Relaxed structures: Pnma SrV2O6(100) on C2/m AlNbO4(001)

1 cell of SrV2O6(100) on 2 of AlNbO4(001), with [010] along [010]; the film is strained by +3.0% and −3.4% in the plane and −0.1% along its normal. The learned potential PET-MAD placed the film on the substrate, for up to three pairs of terminations. DFT then relaxed up to 6 Å on each side of the interface, with the rest of the substrate held and the rest of the film rigid, and the same atoms of each slab alone.

The strained slab of Pnma SrV2O6(100) alone (48 O, 8 Sr and 16 V atoms), relaxed in r2SCAN+rVV10:
72
Lattice="3.7549 0 0 0 12.1071 0 0 0 35.84" pbc="T T F"
O 0.006 9.976 6.824
V 0.007 9.568 8.344
O 0.006 7.892 8.52
O 1.884 9.934 8.768
O 0.006 4.9 9.277
Sr 1.884 6.627 9.588
O 0.007 10.47 10.217
O 0.006 2.471 10.344
V 1.88 10.091 10.648
V 0.006 4.055 10.7
O 1.884 4.332 11.181
O 1.882 8.604 11.258
O 0.006 6.434 11.45
Sr 0.007 0.621 11.963
O 1.885 11.193 11.956
O 1.885 2.048 12.832
O 0.006 4.069 12.785
V 1.887 3.666 13.109
V 0.007 6.628 13.096
O 1.884 6.181 13.409
O 0.007 8.236 13.426
O 0.008 11.438 14.079
Sr 1.885 9.73 14.368
O 1.884 3.836 14.773
O 0.006 5.911 14.997
O 0.006 1.659 15.17
V 1.884 6.17 15.434
V 0.009 0.117 15.579
O 1.882 7.711 15.845
O 1.885 11.965 16.016
O 0.007 9.885 16.239
Sr 0.007 3.678 16.645
O 1.885 5.383 16.935
O 0.008 0.141 17.617
O 1.885 2.157 17.612
V 1.886 0.561 17.935
V 0.008 9.696 17.906
O 0.006 8.099 18.227
O 1.884 10.114 18.227
O 0.006 4.878 18.91
Sr 1.884 6.583 19.197
O 1.884 0.369 19.601
O 0.008 10.398 19.822
O 0.008 2.544 19.983
V 1.886 10.14 20.263
V 0.007 4.083 20.404
O 1.887 8.6 20.682
O 1.884 4.343 20.844
O 0.006 6.43 21.067
Sr 0.007 0.529 21.472
O 1.885 10.931 21.76
O 1.885 2.018 22.412
O 0.006 4.065 22.426
V 1.883 3.627 22.74
V 0.008 6.593 22.731
O 0.008 8.208 23.017
O 1.884 6.193 23.058
Sr 1.883 9.642 23.884
O 0.007 11.173 23.876
O 1.884 3.825 24.386
O 0.008 1.654 24.583
O 0.006 5.928 24.66
V 1.883 6.2 25.139
V 0.005 0.165 25.187
O 1.884 7.785 25.501
O 1.883 11.899 25.616
Sr 0.005 3.618 26.243
O 1.885 5.354 26.566
O 0.006 0.34 27.07
O 1.884 2.367 27.326
V 1.884 0.69 27.496
O 1.88 0.281 29.014
